Relaxed structures from a DFT study of these cases:
- bis(ethylcyclopentadienyl)ruthenium adsorbed on a full inhibitor layer of trimethoxy(propyl)silane (bound by Si(nPr)(OMe)3 → SiC6H15O3* + ½ H2; 1.9 per nm²) on bare Ru(0001)
- the reaction Ru(EtCp)2 → C14H17Ru* + H* (by C-H scission; Ru(EtCp)2 = bis(ethylcyclopentadienyl)ruthenium) at a full inhibitor layer of trimethoxy(propyl)silane (bound by Si(nPr)(OMe)3 → SiC6H15O3* + ½ H2; 1.9 per nm²) on bare Ru(0001)
- the reaction [C6H15O3Si]* + Ru(EtCp)2 → EtCp* + [C6H15O3Si]Ru(EtCp)* (Ru(EtCp)2 = bis(ethylcyclopentadienyl)ruthenium) at a full inhibitor layer of trimethoxy(propyl)silane (bound by Si(nPr)(OMe)3 → SiC6H15O3* + ½ H2; 1.9 per nm²) on bare Ru(0001)
- bis(ethylcyclopentadienyl)ruthenium adsorbed on a full inhibitor layer of trimethoxy(propyl)silane (bound by Si(nPr)(OMe)3 → SiC6H15O3* + ½ H2; 1.9 per nm²), less one molecule per cell, on bare Ru(0001)
- the reaction Ru(EtCp)2 → C14H17Ru* + H* (by C-H scission; Ru(EtCp)2 = bis(ethylcyclopentadienyl)ruthenium) at a full inhibitor layer of trimethoxy(propyl)silane (bound by Si(nPr)(OMe)3 → SiC6H15O3* + ½ H2; 1.9 per nm²), less one molecule per cell, on bare Ru(0001)

They can include metastable forms and reference structures, such as a clean host or a free molecule. Learned potentials proposed many of the starting structures, and made any amorphous part.

A slab (C18H45O9Ru100Si3), relaxed in r2SCAN+rVV10 with the first 50 atoms held:
175
Lattice="13.485 0 0 -6.7425 11.6784 0 0 0 27.5" pbc="T T F"
Ru 0 1.557 6
Ru 2.697 1.557 6
Ru 5.394 1.557 6
Ru 8.091 1.557 6
Ru 10.788 1.557 6
Ru -1.349 3.893 6
Ru 1.348 3.893 6
Ru 4.045 3.893 6
Ru 6.742 3.893 6
Ru 9.439 3.893 6
Ru -2.697 6.229 6
Ru 0 6.229 6
Ru 2.697 6.229 6
Ru 5.394 6.229 6
Ru 8.091 6.229 6
Ru -4.046 8.564 6
Ru -1.349 8.564 6
Ru 1.348 8.564 6
Ru 4.045 8.564 6
Ru 6.742 8.564 6
Ru -5.394 10.9 6
Ru -2.697 10.9 6
Ru 0 10.9 6
Ru 2.697 10.9 6
Ru 5.394 10.9 6
Ru 1.348 0.779 8.126
Ru 4.045 0.779 8.126
Ru 6.742 0.779 8.126
Ru 9.439 0.779 8.126
Ru 12.136 0.779 8.126
Ru 0 3.114 8.126
Ru 2.697 3.114 8.126
Ru 5.394 3.114 8.126
Ru 8.091 3.114 8.126
Ru 10.788 3.114 8.126
Ru -1.349 5.45 8.126
Ru 1.348 5.45 8.126
Ru 4.045 5.45 8.126
Ru 6.742 5.45 8.126
Ru 9.439 5.45 8.126
Ru -2.697 7.786 8.126
Ru 0 7.786 8.126
Ru 2.697 7.786 8.126
Ru 5.394 7.786 8.126
Ru 8.091 7.786 8.126
Ru -4.046 10.121 8.126
Ru -1.349 10.121 8.126
Ru 1.348 10.121 8.126
Ru 4.045 10.121 8.126
Ru 6.742 10.121 8.126
Ru 2.693 1.551 10.246
Ru 8.09 1.557 10.237
Ru -2.695 6.223 10.237
Ru -0.002 6.224 10.24
Ru 5.389 6.229 10.238
Ru -1.352 8.567 10.244
Ru 4.045 8.563 10.243
Ru 0.006 1.558 10.252
Ru 5.408 1.551 10.258
Ru 10.789 1.559 10.261
Ru -1.345 3.891 10.26
Ru 1.344 3.896 10.254
Ru 4.047 3.892 10.257
Ru 6.739 3.892 10.261
Ru 9.439 3.894 10.261
Ru 2.696 6.227 10.254
Ru 8.088 6.238 10.255
Ru -4.058 8.568 10.258
Ru 1.349 8.569 10.268
Ru 6.746 8.564 10.253
Ru -5.395 10.9 10.263
Ru -2.692 10.904 10.253
Ru 0.006 10.908 10.26
Ru 2.69 10.901 10.263
Ru 5.393 10.903 10.26
Ru 1.364 0.793 12.29
Ru 4.015 0.803 12.28
Ru 9.462 0.771 12.29
Ru 12.125 0.759 12.279
Ru 0.04 3.1 12.347
Ru 2.716 3.113 12.29
Ru 5.368 3.12 12.308
Ru 8.083 3.126 12.286
Ru 10.773 3.114 12.327
Ru 4.025 5.446 12.303
Ru 6.731 5.426 12.298
Ru 9.412 5.442 12.277
Ru -1.351 5.493 12.345
Ru 1.388 5.459 12.282
Ru -2.695 7.782 12.268
Ru -0.009 7.779 12.293
Ru 2.721 7.764 12.291
Ru 5.348 7.781 12.284
Ru -4.017 10.129 12.344
Ru -1.357 10.1 12.271
Ru 4.043 10.132 12.281
Ru 6.714 10.136 12.336
Ru 6.757 0.796 12.39
Ru 8.069 7.742 12.359
Ru 1.357 10.113 12.355
H 5.417 0.18 14.454
C 6.368 0.739 14.542
H 5.32 2.637 14.537
H 6.646 5.731 14.493
C -1.389 5.806 14.497
C 7.952 7.473 14.533
H -0.265 7.673 14.477
O -0.01 3.219 14.632
O 10.811 3.271 14.553
O -4.056 9.983 14.605
O 1.269 10.016 14.632
O 6.761 10.045 14.576
H 9.532 1.69 14.708
H 5.797 7.263 14.671
H -2.046 9.513 14.719
H 7.782 3.226 14.772
H -2.373 6.232 14.754
H 8.854 6.917 14.835
H 2.15 8.16 14.783
H 0.696 6.256 14.895
H 5.009 11.026 14.914
C 6.706 6.726 14.997
H 1.554 1.991 15.128
Si -1.336 4.1 15.1
C -0.292 6.71 15.052
Si 8.068 9.175 15.125
H 3.226 9.529 15.127
C 5.997 2.072 15.218
H 1.928 3.721 15.172
H 13.208 0.287 15.309
C 10.36 2.116 15.272
C 2.214 9.141 15.266
H 11.16 1.379 15.355
C 1.167 2.972 15.414
C -2.839 9.919 15.358
C 6.007 10.971 15.357
Si 0.625 11.257 15.544
C 7.131 2.988 15.629
H -2.576 10.928 15.672
H 6.736 3.933 15.999
H 5.361 1.886 16.101
H -2.954 9.276 16.234
H 10.007 2.408 16.26
H 1.98 9.037 16.328
O 8.579 0.301 16.382
H 7.752 2.538 16.404
H 5.948 10.623 16.391
H 0.912 2.998 16.475
C 6.61 6.476 16.503
C -0.467 7.073 16.528
O -1.332 3.872 16.736
H 5.728 5.876 16.743
H -1.49 7.412 16.719
O -0.236 10.41 16.681
H 0.203 7.877 16.832
O 8.08 9.349 16.765
H -4.887 11.382 16.778
H 7.496 5.946 16.863
H 10.219 4.644 16.987
H 6.548 7.418 17.049
H -0.277 6.2 17.156
H 3.511 11.083 17.195
C -5.077 10.543 17.458
C 2.545 11.494 17.504
C -2.376 4.362 17.564
H -1.765 11.477 17.602
C -0.786 11.039 17.825
H 1.991 10.714 18.036
H -2.04 5.24 18.121
H -4.181 10.379 18.062
H -5.9 10.816 18.123
H 6.604 0.157 18.209
H 9.467 0.648 18.19
H 10.827 3.581 18.275
H -0.913 10.285 18.605

A slab (C26H48O6Ru101Si2), relaxed in r2SCAN+rVV10 with the first 50 atoms held:
183
Lattice="13.485 0 0 -6.7425 11.6784 0 0 0 27.5" pbc="T T F"
Ru 0 1.557 6
Ru 2.697 1.557 6
Ru 5.394 1.557 6
Ru 8.091 1.557 6
Ru 10.788 1.557 6
Ru -1.349 3.893 6
Ru 1.348 3.893 6
Ru 4.045 3.893 6
Ru 6.742 3.893 6
Ru 9.439 3.893 6
Ru -2.697 6.229 6
Ru 0 6.229 6
Ru 2.697 6.229 6
Ru 5.394 6.229 6
Ru 8.091 6.229 6
Ru -4.046 8.564 6
Ru -1.349 8.564 6
Ru 1.348 8.564 6
Ru 4.045 8.564 6
Ru 6.742 8.564 6
Ru -5.394 10.9 6
Ru -2.697 10.9 6
Ru 0 10.9 6
Ru 2.697 10.9 6
Ru 5.394 10.9 6
Ru 1.348 0.779 8.126
Ru 4.045 0.779 8.126
Ru 6.742 0.779 8.126
Ru 9.439 0.779 8.126
Ru 12.136 0.779 8.126
Ru 0 3.114 8.126
Ru 2.697 3.114 8.126
Ru 5.394 3.114 8.126
Ru 8.091 3.114 8.126
Ru 10.788 3.114 8.126
Ru -1.349 5.45 8.126
Ru 1.348 5.45 8.126
Ru 4.045 5.45 8.126
Ru 6.742 5.45 8.126
Ru 9.439 5.45 8.126
Ru -2.697 7.786 8.126
Ru 0 7.786 8.126
Ru 2.697 7.786 8.126
Ru 5.394 7.786 8.126
Ru 8.091 7.786 8.126
Ru -4.046 10.121 8.126
Ru -1.349 10.121 8.126
Ru 1.348 10.121 8.126
Ru 4.045 10.121 8.126
Ru 6.742 10.121 8.126
Ru -0.004 1.549 10.249
Ru 2.691 1.553 10.249
Ru 5.401 1.552 10.246
Ru 4.044 3.891 10.247
Ru -2.692 6.225 10.243
Ru 5.393 6.229 10.238
Ru -1.351 8.569 10.239
Ru 4.037 8.575 10.24
Ru -2.688 10.901 10.245
Ru 8.088 1.558 10.255
Ru 10.792 1.555 10.264
Ru -1.35 3.898 10.25
Ru 1.347 3.896 10.257
Ru 6.747 3.894 10.25
Ru 9.441 3.892 10.25
Ru -0.003 6.224 10.261
Ru 2.697 6.23 10.25
Ru 8.091 6.238 10.261
Ru -4.057 8.567 10.268
Ru 1.344 8.564 10.26
Ru 6.749 8.563 10.255
Ru -5.404 10.894 10.26
Ru 0.005 10.903 10.252
Ru 2.689 10.907 10.273
Ru 5.407 10.894 10.259
Ru 1.369 0.791 12.287
Ru 4.018 0.787 12.284
Ru 9.456 0.811 12.349
Ru 12.129 0.784 12.281
Ru -0.002 3.094 12.333
Ru 2.713 3.075 12.271
Ru 5.366 3.126 12.3
Ru 10.78 3.118 12.282
Ru 8.113 3.156 12.278
Ru 9.424 5.449 12.302
Ru 1.395 5.459 12.333
Ru 4.063 5.461 12.275
Ru 6.738 5.459 12.314
Ru 5.295 7.75 12.314
Ru -2.727 7.812 12.29
Ru -0.005 7.801 12.285
Ru 2.726 7.784 12.279
Ru -3.999 10.141 12.313
Ru -1.372 10.107 12.274
Ru 1.349 10.097 12.343
Ru 4.042 10.115 12.287
Ru 6.706 0.796 12.352
Ru -1.362 5.482 12.362
Ru 8.167 7.737 12.353
Ru 6.756 10.092 12.497
H 6.931 11.218 13.873
H 5.489 2.846 14.369
Ru 6.617 8.233 14.389
C 6.466 0.904 14.52
C -1.347 5.729 14.528
H -2.233 7.71 14.54
H -0.477 7.723 14.499
O 9.372 0.823 14.628
O -0.021 3.185 14.585
H 6.135 5.186 14.635
O 1.504 5.403 14.647
O 1.314 10.174 14.621
H -4.051 10.924 14.605
H 3.545 5.206 14.674
H 8.885 5.235 14.733
C 6.649 10.369 14.744
H 5.575 0.309 14.767
H 1.479 1.77 14.83
H 7.191 2.93 14.836
H 3.015 9.001 14.83
H -2.266 5.235 14.868
H 4.434 10.818 14.895
C 6.276 2.34 15
H 9.668 2.84 14.996
C -1.341 7.193 14.959
Si 7.966 0.084 15.128
H 11.103 1.795 15.132
Si 0.047 4.754 15.129
H -0.182 1.256 15.243
H 2.684 3.748 15.166
C 2.685 4.84 15.243
C 6.292 6.1 15.204
C 10.036 1.871 15.348
C 0.535 2.067 15.303
H 1.483 8.247 15.326
C 2.061 9.173 15.339
H -4.133 9.343 15.33
H 4.222 6.945 15.443
C 5.396 10.813 15.391
C -4.335 10.4 15.546
H 9.65 6.576 15.581
C 8.846 5.842 15.653
C 7.544 6.55 15.723
C 5.273 6.994 15.666
C -5.788 10.609 15.775
H 0.712 2.336 16.345
H 2.75 5.149 16.288
H 9.855 1.752 16.418
C 5.794 2.515 16.439
H 2.246 9.503 16.362
H -2.385 10.759 16.387
C -1.306 7.489 16.461
C 7.291 7.696 16.517
C 5.895 7.964 16.492
H 4.872 1.953 16.604
H -1.373 8.565 16.64
H 5.596 3.569 16.659
C -3.433 10.89 16.665
C 5.662 11.188 16.674
O 8.188 0.047 16.764
H 10.01 4.436 16.83
O 0.269 4.64 16.759
H 3.143 0.272 16.871
H 8.263 4.185 16.934
C 9.046 4.945 16.876
H -0.386 7.117 16.919
C 7.078 11.053 16.914
H -2.147 7.011 16.971
H 8.038 8.265 17.05
H 5.401 8.788 16.977
H 6.544 2.158 17.149
H -1.329 3.353 17.173
H -0.522 11.54 17.433
H 4.932 11.52 17.404
C -0.71 4.126 17.645
H 0.489 10.093 17.629
H -3.606 10.338 17.593
C 0.488 11.188 17.661
H 9.013 5.53 17.799
H -5.915 11.269 17.853
H -1.364 4.927 17.999
H -0.203 3.679 18.501
H 0.749 11.506 18.671

A slab (C26H48O6Ru101Si2), relaxed in r2SCAN+rVV10 with the first 50 atoms held:
183
Lattice="13.485 0 0 -6.7425 11.6784 0 0 0 27.5" pbc="T T F"
Ru 0 1.557 6
Ru 2.697 1.557 6
Ru 5.394 1.557 6
Ru 8.091 1.557 6
Ru 10.788 1.557 6
Ru -1.349 3.893 6
Ru 1.348 3.893 6
Ru 4.045 3.893 6
Ru 6.742 3.893 6
Ru 9.439 3.893 6
Ru -2.697 6.229 6
Ru 0 6.229 6
Ru 2.697 6.229 6
Ru 5.394 6.229 6
Ru 8.091 6.229 6
Ru -4.046 8.564 6
Ru -1.349 8.564 6
Ru 1.348 8.564 6
Ru 4.045 8.564 6
Ru 6.742 8.564 6
Ru -5.394 10.9 6
Ru -2.697 10.9 6
Ru 0 10.9 6
Ru 2.697 10.9 6
Ru 5.394 10.9 6
Ru 1.348 0.779 8.126
Ru 4.045 0.779 8.126
Ru 6.742 0.779 8.126
Ru 9.439 0.779 8.126
Ru 12.136 0.779 8.126
Ru 0 3.114 8.126
Ru 2.697 3.114 8.126
Ru 5.394 3.114 8.126
Ru 8.091 3.114 8.126
Ru 10.788 3.114 8.126
Ru -1.349 5.45 8.126
Ru 1.348 5.45 8.126
Ru 4.045 5.45 8.126
Ru 6.742 5.45 8.126
Ru 9.439 5.45 8.126
Ru -2.697 7.786 8.126
Ru 0 7.786 8.126
Ru 2.697 7.786 8.126
Ru 5.394 7.786 8.126
Ru 8.091 7.786 8.126
Ru -4.046 10.121 8.126
Ru -1.349 10.121 8.126
Ru 1.348 10.121 8.126
Ru 4.045 10.121 8.126
Ru 6.742 10.121 8.126
Ru -0.004 1.549 10.249
Ru 2.691 1.553 10.25
Ru 5.401 1.552 10.246
Ru 4.045 3.891 10.247
Ru -2.693 6.225 10.243
Ru 5.393 6.23 10.239
Ru -1.351 8.569 10.239
Ru 4.037 8.575 10.24
Ru -2.688 10.901 10.245
Ru 8.088 1.558 10.255
Ru 10.792 1.555 10.265
Ru -1.35 3.898 10.25
Ru 1.346 3.896 10.257
Ru 6.747 3.894 10.25
Ru 9.441 3.892 10.251
Ru -0.003 6.224 10.261
Ru 2.697 6.23 10.25
Ru 8.091 6.238 10.261
Ru -4.057 8.566 10.268
Ru 1.344 8.564 10.26
Ru 6.749 8.564 10.256
Ru -5.404 10.894 10.26
Ru 0.005 10.902 10.251
Ru 2.689 10.907 10.274
Ru 5.407 10.894 10.26
Ru 1.37 0.791 12.287
Ru 4.018 0.786 12.284
Ru 6.705 0.797 12.35
Ru 12.129 0.783 12.282
Ru -0.001 3.094 12.333
Ru 2.714 3.076 12.271
Ru 5.367 3.126 12.3
Ru 10.78 3.117 12.283
Ru 8.114 3.155 12.278
Ru 9.424 5.449 12.302
Ru 1.394 5.46 12.333
Ru 4.064 5.463 12.275
Ru 6.737 5.459 12.313
Ru -2.726 7.812 12.291
Ru -0.005 7.801 12.283
Ru 2.727 7.784 12.279
Ru 5.298 7.752 12.313
Ru -3.999 10.14 12.312
Ru -1.372 10.106 12.274
Ru 1.348 10.097 12.343
Ru 4.042 10.114 12.288
Ru 9.456 0.81 12.35
Ru -1.362 5.482 12.361
Ru 8.165 7.738 12.353
Ru 6.756 10.093 12.496
H 6.943 11.213 13.883
H 5.486 2.851 14.361
Ru 6.615 8.237 14.395
C 6.46 0.909 14.516
C -1.353 5.723 14.526
H -2.251 7.697 14.54
H -0.496 7.722 14.514
O 9.364 0.81 14.637
O -0.014 3.184 14.583
H 6.12 5.195 14.637
O 1.5 5.407 14.646
O 1.292 10.169 14.619
H -4.037 10.92 14.604
H 3.542 5.231 14.683
H 8.867 5.229 14.726
H 5.566 0.319 14.766
H 1.483 1.764 14.815
H 7.192 2.934 14.82
C 6.662 10.373 14.754
H -2.269 5.221 14.863
H 3.061 9.114 14.926
H 4.453 10.844 14.91
C 6.276 2.347 14.99
H 9.66 2.828 15.004
C -1.36 7.185 14.964
Si 7.952 0.078 15.129
H 2.694 3.754 15.139
Si 0.045 4.754 15.128
H 11.093 1.782 15.152
C 2.683 4.845 15.239
C 6.282 6.107 15.208
H 1.555 8.205 15.165
H -0.174 1.262 15.262
C 0.549 2.07 15.301
C 2.045 9.166 15.329
H -4.116 9.34 15.333
C 10.025 1.858 15.361
C 5.415 10.826 15.405
H 4.215 6.958 15.454
C -4.317 10.398 15.548
C 8.837 5.84 15.643
H 9.642 6.571 15.563
C 7.538 6.554 15.719
C 5.267 7.004 15.673
C -5.769 10.609 15.781
H 0.745 2.346 16.338
H 2.738 5.133 16.29
H 9.836 1.741 16.429
C 5.8 2.534 16.43
H 2.083 9.407 16.392
H -2.362 10.763 16.381
C -1.34 7.469 16.468
C 7.292 7.698 16.518
C 5.895 7.971 16.498
H 4.881 1.969 16.605
H 5.599 3.588 16.642
H -1.441 8.541 16.655
C -3.409 10.891 16.662
C 5.688 11.2 16.688
O 8.162 0.031 16.767
H 10.003 4.432 16.814
O 0.265 4.641 16.758
H 3.165 0.273 16.867
H 8.256 4.192 16.939
C 9.043 4.947 16.869
H -0.411 7.121 16.927
C -6.382 11.056 16.922
H -2.17 6.963 16.971
H 8.042 8.265 17.048
H 5.406 8.797 16.985
H 6.556 2.186 17.139
H -1.305 3.319 17.169
H 0.26 10.104 17.425
H 4.963 11.538 17.419
H 6.249 0.022 17.593
C -0.709 4.111 17.64
H -3.577 10.34 17.592
C 0.454 11.159 17.649
H 9.024 5.536 17.789
H -5.884 11.273 17.859
H -1.385 4.898 17.983
H -0.197 3.684 18.504
H 0.843 11.232 18.665

A slab (C26H48O6Ru101Si2), relaxed in r2SCAN+rVV10 with the first 50 atoms held:
183
Lattice="13.485 0 0 -6.7425 11.6784 0 0 0 27.5" pbc="T T F"
Ru 0 1.557 6
Ru 2.697 1.557 6
Ru 5.394 1.557 6
Ru 8.091 1.557 6
Ru 10.788 1.557 6
Ru -1.349 3.893 6
Ru 1.348 3.893 6
Ru 4.045 3.893 6
Ru 6.742 3.893 6
Ru 9.439 3.893 6
Ru -2.697 6.229 6
Ru 0 6.229 6
Ru 2.697 6.229 6
Ru 5.394 6.229 6
Ru 8.091 6.229 6
Ru -4.046 8.564 6
Ru -1.349 8.564 6
Ru 1.348 8.564 6
Ru 4.045 8.564 6
Ru 6.742 8.564 6
Ru -5.394 10.9 6
Ru -2.697 10.9 6
Ru 0 10.9 6
Ru 2.697 10.9 6
Ru 5.394 10.9 6
Ru 1.348 0.779 8.126
Ru 4.045 0.779 8.126
Ru 6.742 0.779 8.126
Ru 9.439 0.779 8.126
Ru 12.136 0.779 8.126
Ru 0 3.114 8.126
Ru 2.697 3.114 8.126
Ru 5.394 3.114 8.126
Ru 8.091 3.114 8.126
Ru 10.788 3.114 8.126
Ru -1.349 5.45 8.126
Ru 1.348 5.45 8.126
Ru 4.045 5.45 8.126
Ru 6.742 5.45 8.126
Ru 9.439 5.45 8.126
Ru -2.697 7.786 8.126
Ru 0 7.786 8.126
Ru 2.697 7.786 8.126
Ru 5.394 7.786 8.126
Ru 8.091 7.786 8.126
Ru -4.046 10.121 8.126
Ru -1.349 10.121 8.126
Ru 1.348 10.121 8.126
Ru 4.045 10.121 8.126
Ru 6.742 10.121 8.126
Ru 2.7 1.558 10.235
Ru 5.401 1.551 10.245
Ru 10.785 1.559 10.248
Ru -1.351 3.897 10.246
Ru 4.045 3.889 10.246
Ru 6.746 3.892 10.248
Ru 9.441 3.89 10.247
Ru -2.694 6.224 10.243
Ru 2.699 6.23 10.249
Ru 5.394 6.228 10.246
Ru -1.351 8.568 10.238
Ru 4.041 8.576 10.243
Ru 6.749 8.563 10.249
Ru -2.689 10.901 10.245
Ru -0.005 1.549 10.254
Ru 8.086 1.556 10.252
Ru 1.349 3.896 10.254
Ru -0.003 6.225 10.259
Ru 8.088 6.234 10.261
Ru -4.057 8.569 10.264
Ru 1.343 8.562 10.256
Ru -5.41 10.888 10.263
Ru 0.004 10.9 10.252
Ru 2.69 10.906 10.272
Ru 5.417 10.892 10.265
Ru 1.383 0.801 12.294
Ru 4.018 0.783 12.28
Ru 6.706 0.792 12.348
Ru 9.453 0.808 12.341
Ru 12.119 0.799 12.292
Ru -0.001 3.106 12.33
Ru 2.709 3.072 12.269
Ru 5.367 3.124 12.299
Ru 10.783 3.111 12.279
Ru 8.111 3.152 12.275
Ru 9.426 5.445 12.3
Ru 1.391 5.46 12.329
Ru 4.061 5.455 12.278
Ru 6.739 5.451 12.315
Ru 5.279 7.731 12.336
Ru -2.725 7.805 12.29
Ru -0.006 7.8 12.281
Ru 2.724 7.784 12.28
Ru -4.016 10.136 12.318
Ru -1.377 10.106 12.275
Ru 1.352 10.09 12.337
Ru 4.049 10.115 12.289
Ru -1.363 5.481 12.356
Ru 8.184 7.713 12.364
Ru 6.755 10.078 12.608
H 0.028 0.071 13.287
H 5.49 2.816 14.383
Ru 6.66 8.037 14.36
C 6.468 0.876 14.516
C -1.371 5.722 14.522
H -2.316 7.676 14.52
H -0.561 7.737 14.526
H -4.127 10.807 14.507
O 9.374 0.796 14.61
O -0.032 3.202 14.58
O 1.489 5.42 14.632
O 1.317 10.149 14.606
H 8.808 4.976 14.748
H 6.035 5.066 14.736
H 3.531 5.273 14.675
H 2.743 8.658 14.742
C 6.564 10.077 14.694
H 5.582 0.269 14.755
H -2.274 5.192 14.848
H 4.329 10.396 14.827
H 1.448 1.774 14.877
H 7.183 2.896 14.879
C 6.267 2.302 15.018
H 9.734 2.804 14.953
C -1.42 7.182 14.961
Si 7.972 0.057 15.117
H 2.7 3.78 15.12
Si 0.037 4.77 15.125
H -0.222 1.259 15.187
H 11.125 1.708 15.152
C 2.676 4.87 15.226
C 10.057 1.828 15.333
C 0.484 2.072 15.306
C 6.256 5.971 15.291
H -4.185 9.256 15.308
C 5.303 10.552 15.279
C 1.964 9.111 15.367
H 9.639 6.334 15.496
C -4.417 10.315 15.468
C 8.824 5.623 15.64
H 4.239 6.915 15.612
H 1.224 8.351 15.622
C 7.551 6.378 15.738
C -5.881 10.506 15.658
C 5.301 6.918 15.783
H 2.723 5.153 16.279
H 2.418 9.528 16.267
H -2.487 10.771 16.311
H 9.838 1.736 16.398
H 0.607 2.324 16.36
C 5.764 2.441 16.454
C -1.444 7.468 16.464
C 7.386 7.557 16.505
C 6.005 7.883 16.538
C 5.553 11.133 16.49
H 4.84 1.873 16.591
H -1.526 8.543 16.649
C -3.542 10.892 16.566
H 3.008 0.281 16.703
H 5.561 3.488 16.7
C 6.977 11.082 16.733
O 8.198 0.016 16.752
H 10.02 4.267 16.843
O 0.266 4.667 16.754
C 9.062 4.787 16.898
H -2.3 6.981 16.94
H 8.276 4.038 17.024
H -0.538 7.101 16.954
H 8.18 8.111 16.984
H 5.574 8.747 17.015
H 6.504 2.066 17.165
H -1.293 3.35 17.217
H 4.816 11.547 17.168
H -0.519 11.4 17.365
H -3.718 10.396 17.525
C 0.505 11.128 17.64
H -6.021 11.457 17.625
C -0.705 4.166 17.655
H 0.582 10.036 17.653
H 9.068 5.418 17.79
H -1.391 4.96 17.963
H -0.191 3.781 18.538
H 0.706 11.504 18.644

A slab (C26H48O6Ru101Si2), relaxed in r2SCAN+rVV10 with the first 50 atoms held:
183
Lattice="13.485 0 0 -6.7425 11.6784 0 0 0 27.5" pbc="T T F"
Ru 0 1.557 6
Ru 2.697 1.557 6
Ru 5.394 1.557 6
Ru 8.091 1.557 6
Ru 10.788 1.557 6
Ru -1.349 3.893 6
Ru 1.348 3.893 6
Ru 4.045 3.893 6
Ru 6.742 3.893 6
Ru 9.439 3.893 6
Ru -2.697 6.229 6
Ru 0 6.229 6
Ru 2.697 6.229 6
Ru 5.394 6.229 6
Ru 8.091 6.229 6
Ru -4.046 8.564 6
Ru -1.349 8.564 6
Ru 1.348 8.564 6
Ru 4.045 8.564 6
Ru 6.742 8.564 6
Ru -5.394 10.9 6
Ru -2.697 10.9 6
Ru 0 10.9 6
Ru 2.697 10.9 6
Ru 5.394 10.9 6
Ru 1.348 0.779 8.126
Ru 4.045 0.779 8.126
Ru 6.742 0.779 8.126
Ru 9.439 0.779 8.126
Ru 12.136 0.779 8.126
Ru 0 3.114 8.126
Ru 2.697 3.114 8.126
Ru 5.394 3.114 8.126
Ru 8.091 3.114 8.126
Ru 10.788 3.114 8.126
Ru -1.349 5.45 8.126
Ru 1.348 5.45 8.126
Ru 4.045 5.45 8.126
Ru 6.742 5.45 8.126
Ru 9.439 5.45 8.126
Ru -2.697 7.786 8.126
Ru 0 7.786 8.126
Ru 2.697 7.786 8.126
Ru 5.394 7.786 8.126
Ru 8.091 7.786 8.126
Ru -4.046 10.121 8.126
Ru -1.349 10.121 8.126
Ru 1.348 10.121 8.126
Ru 4.045 10.121 8.126
Ru 6.742 10.121 8.126
Ru 1.339 3.904 10.248
Ru 6.748 3.894 10.247
Ru -2.694 6.229 10.246
Ru 2.698 6.234 10.246
Ru 5.393 6.23 10.236
Ru -1.351 8.572 10.238
Ru 4.041 8.577 10.238
Ru 6.75 8.554 10.235
Ru -2.683 10.898 10.238
Ru -0.006 1.551 10.254
Ru 2.692 1.552 10.257
Ru 5.401 1.553 10.251
Ru 8.09 1.556 10.257
Ru 10.793 1.554 10.272
Ru -1.354 3.899 10.25
Ru 4.044 3.893 10.254
Ru 9.442 3.891 10.251
Ru -0.004 6.228 10.258
Ru 8.091 6.236 10.259
Ru -4.058 8.566 10.272
Ru 1.345 8.566 10.256
Ru -5.407 10.891 10.268
Ru 0.004 10.904 10.252
Ru 2.691 10.909 10.272
Ru 5.412 10.891 10.266
Ru 1.342 0.775 12.287
Ru 4.028 0.783 12.294
Ru 12.144 0.767 12.299
Ru -0.01 3.107 12.313
Ru 2.708 3.107 12.285
Ru 10.772 3.123 12.285
Ru 5.38 3.153 12.309
Ru 8.111 3.156 12.278
Ru 1.387 5.47 12.324
Ru 4.068 5.478 12.283
Ru 6.735 5.456 12.3
Ru 9.417 5.452 12.3
Ru -2.718 7.808 12.289
Ru -0.008 7.808 12.28
Ru 2.726 7.789 12.274
Ru 5.31 7.753 12.321
Ru -4.005 10.14 12.322
Ru -1.356 10.11 12.274
Ru 1.349 10.102 12.34
Ru 4.051 10.104 12.286
Ru 6.718 0.809 12.362
Ru 9.458 0.809 12.35
Ru -1.371 5.485 12.362
Ru 8.156 7.734 12.355
Ru 6.769 10.124 12.472
H 3.956 2.312 13.386
H -3.843 10.805 14.256
H 5.76 2.999 14.427
Ru 6.604 8.299 14.37
C 6.53 0.962 14.537
O -0.002 3.175 14.544
C -1.419 5.683 14.533
C 6.771 10.41 14.544
O 9.411 0.787 14.637
O 1.417 5.475 14.605
H -2.292 7.671 14.58
H -0.541 7.669 14.62
O 1.299 10.167 14.604
H 0.719 1.271 14.696
H 3.399 5.896 14.726
H 5.604 0.428 14.782
H 8.576 5.114 14.765
H 4.614 11.029 14.807
H 1.961 2.535 14.88
H -2.334 5.168 14.851
H 5.823 5.406 14.896
H 1.819 8.209 14.88
H 9.719 2.812 14.957
H 7.42 2.908 14.951
C -1.424 7.133 15.021
H -4.087 9.211 14.999
Si 7.99 0.073 15.135
C 0.934 2.249 15.127
C 6.452 2.396 15.063
Si 0.012 4.747 15.105
H 11.138 1.757 15.174
H 3.145 9.364 15.158
C -4.175 10.282 15.205
C 5.625 11.054 15.196
C 10.065 1.849 15.349
C 2.648 5.383 15.333
C 2.078 9.182 15.307
C 6.131 6.302 15.421
H 9.542 6.436 15.398
H 2.955 4.345 15.469
C -5.586 10.662 15.464
C 8.69 5.791 15.624
C 7.477 6.639 15.764
H 4.207 7.388 15.816
C 5.276 7.333 15.915
H -2.161 10.43 15.943
H 0.793 2.206 16.205
H 2.532 5.867 16.305
C -3.17 10.704 16.26
H 3.549 0.107 16.418
H 9.843 1.764 16.415
H 1.839 9.206 16.371
C 6.017 11.567 16.409
C 5.935 2.553 16.493
C -1.461 7.345 16.537
C 7.437 7.862 16.484
H 4.97 2.051 16.604
C 6.087 8.29 16.572
C -6.07 11.3 16.584
H 5.795 3.609 16.743
O 0.273 4.605 16.726
H 9.887 4.415 16.803
H -1.528 8.408 16.779
O 1.465 11.677 16.768
C 8.96 4.985 16.897
H 8.294 8.377 16.89
H -2.327 6.845 16.979
H -0.565 6.94 17.013
H 5.744 9.207 17.023
H 12.121 0.381 17.133
H -1.209 3.173 17.085
H 8.148 4.282 17.097
H 6.628 2.125 17.219
H -3.37 10.219 17.22
H -0.532 11.524 17.363
H -5.488 11.579 17.454
C -0.667 3.983 17.587
H 0.478 10.106 17.71
C 0.47 11.201 17.661
H 9.053 5.643 17.765
H -1.393 4.714 17.954
H -0.13 3.56 18.438
H 0.684 11.593 18.656
